Relaxed crystal structures

Na2Se (Fm-3m), relaxed in HSE06:
{"group": "Fm-3m", "cell": {"a": 6.795}, "sites": [["Na", "8c", 0.25, 0.25, 0.25], ["Se", "4a", 0, 0, 0]]}

NaLiSe (Pnma), relaxed in HSE06:
{"group": "Pnma", "cell": {"a": 7.154, "b": 4.246, "c": 7.704}, "sites": [["Na", "4c", 0.0144, 0.25, 0.6827], ["Li", "4c", 0.1427, 0.25, 0.0715], ["Se", "4c", 0.7792, 0.25, 0.107]]}

Na3SbSe4 (I-43m), relaxed in HSE06:
{"group": "I-43m", "cell": {"a": 7.522}, "sites": [["Na", "6b", 0, 0.5, 0.5], ["Sb", "2a", 0, 0, 0], ["Se", "8c", 0.1904, 0.1904, 0.1904]]}

Na2ZnSe2 (Ibam), relaxed in HSE06:
{"group": "Ibam", "cell": {"a": 6.673, "b": 11.668, "c": 6.167}, "sites": [["Na", "8j", 0.156, 0.361, 0], ["Zn", "4a", 0, 0, 0.25], ["Se", "8j", 0.2142, 0.1141, 0]]}

Na2CdSe2 (Ibam), relaxed in HSE06:
{"group": "Ibam", "cell": {"a": 7.169, "b": 11.284, "c": 6.615}, "sites": [["Na", "8j", 0.1375, 0.3627, 0], ["Cd", "4a", 0, 0, 0.25], ["Se", "8j", 0.2304, 0.1158, 0]]}

Na2MgSe2 (Ibam), relaxed in HSE06:
{"group": "Ibam", "cell": {"a": 7.042, "b": 11.389, "c": 6.382}, "sites": [["Na", "8j", 0.135, 0.3584, 0], ["Mg", "4a", 0, 0, 0.25], ["Se", "8j", 0.2224, 0.1113, 0]]}

Na2CdSe2 (I-42d), relaxed in HSE06:
{"group": "I-42d", "cell": {"a": 6.872, "c": 11.154}, "sites": [["Na", "8d", 0.6332, 0.25, 0.125], ["Cd", "4a", 0, 0, 0], ["Se", "8d", 0.2177, 0.25, 0.125]]}

Na2CdSe2 (Cc), relaxed in HSE06:
{"group": "Cc", "cell": {"a": 9.826, "b": 9.839, "c": 7.477, "beta": 133.04}, "sites": [["Na", "4a", 0.645, 0.7291, 0.25], ["Na", "4a", 0.5229, 0.0952, 0.2493], ["Cd", "4a", 0.0013, 0.8859, 0.0051], ["Se", "4a", 0.8955, 0.8844, 0.2529], ["Se", "4a", 0.3643, 0.8516, 0.2549]]}

Na2CdSe2 (Iba2), relaxed in HSE06:
{"group": "Iba2", "cell": {"a": 7.202, "b": 10.945, "c": 6.919}, "sites": [["Na", "8c", 0.1229, 0.3585, 0.06], ["Cd", "4a", 0, 0, 0.2245], ["Se", "8c", 0.2279, 0.1124, -0.0292]]}

Na5TlSe4 (C2), relaxed in r2SCAN:
{"group": "I2", "cell": {"a": 10.852, "b": 7.022, "c": 7.356, "beta": 89.93}, "sites": [["Na", "4c", 0.3633, 0.0615, 0.1281], ["Na", "4c", 0.6426, 0.59, 0.116], ["Na", "2a", 0, 0.7473, 0], ["Tl", "2a", 0, 0.2415, 0], ["Se", "4c", 0.1151, 0.0078, 0.2365], ["Se", "4c", 0.8832, 0.474, 0.2335]]}

Na5TlSe4 (I222), relaxed in HSE06:
{"group": "I222", "cell": {"a": 7.129, "b": 7.376, "c": 10.989}, "sites": [["Na", "2a", 0, 0, 0], ["Na", "8k", 0.2004, 0.1297, 0.3606], ["Tl", "2b", 0.5, 0, 0], ["Se", "8k", 0.2214, 0.2665, 0.6157]]}

Na4LiTlSe4 (I222), relaxed in HSE06:
{"group": "I222", "cell": {"a": 6.289, "b": 7.132, "c": 11.483}, "sites": [["Na", "8k", 0.2422, 0.1415, 0.3624], ["Li", "2a", 0, 0, 0], ["Tl", "2b", 0.5, 0, 0], ["Se", "8k", 0.2466, 0.2292, 0.1168]]}

Na2CdSe2 (C2/c), relaxed in HSE06:
{"group": "C2/c", "cell": {"a": 13.278, "b": 7.107, "c": 7.038, "beta": 123.83}, "sites": [["Na", "8f", 0.361, 0.1216, 0.4404], ["Cd", "4e", 0, -0.0203, 0.25], ["Se", "8f", 0.1116, 0.2259, 0.1291]]}

NaSe (P63/mmc), relaxed in HSE06:
{"group": "P6_3/mmc", "cell": {"a": 4.685, "c": 10.797}, "sites": [["Na", "2a", 0, 0, 0], ["Na", "2c", "1/3", "2/3", 0.25], ["Se", "4f", "1/3", "2/3", 0.6377]]}

KNaSe (Pnma), relaxed in HSE06:
{"group": "Pnma", "cell": {"a": 8.09, "b": 4.816, "c": 8.698}, "sites": [["K", "4c", 0.0137, 0.25, 0.6843], ["Na", "4c", 0.1457, 0.25, 0.0743], ["Se", "4c", 0.7801, 0.25, 0.1061]]}

Na2CdSe2 (C2/m), relaxed in HSE06:
{"group": "C2/m", "cell": {"a": 16.111, "b": 4.37, "c": 8.456, "beta": 116.45}, "sites": [["Na", "4i", 0.2681, 0, 0.8217], ["Na", "4i", 0.0888, 0.5, 0.421], ["Cd", "4i", 0.0603, 0, 0.8895], ["Se", "4i", 0.8738, 0, 0.7556], ["Se", "4i", 0.8791, 0.5, 0.2148]]}

Na2MgSe2 (C2/m), relaxed in HSE06:
{"group": "C2/m", "cell": {"a": 15.977, "b": 4.267, "c": 8.385, "beta": 115.7}, "sites": [["Na", "4i", 0.2662, 0, 0.8185], ["Na", "4i", 0.0905, 0.5, 0.4262], ["Mg", "4i", 0.0599, 0, 0.8916], ["Se", "4i", 0.8803, 0, 0.7675], ["Se", "4i", 0.8817, 0.5, 0.2109]]}
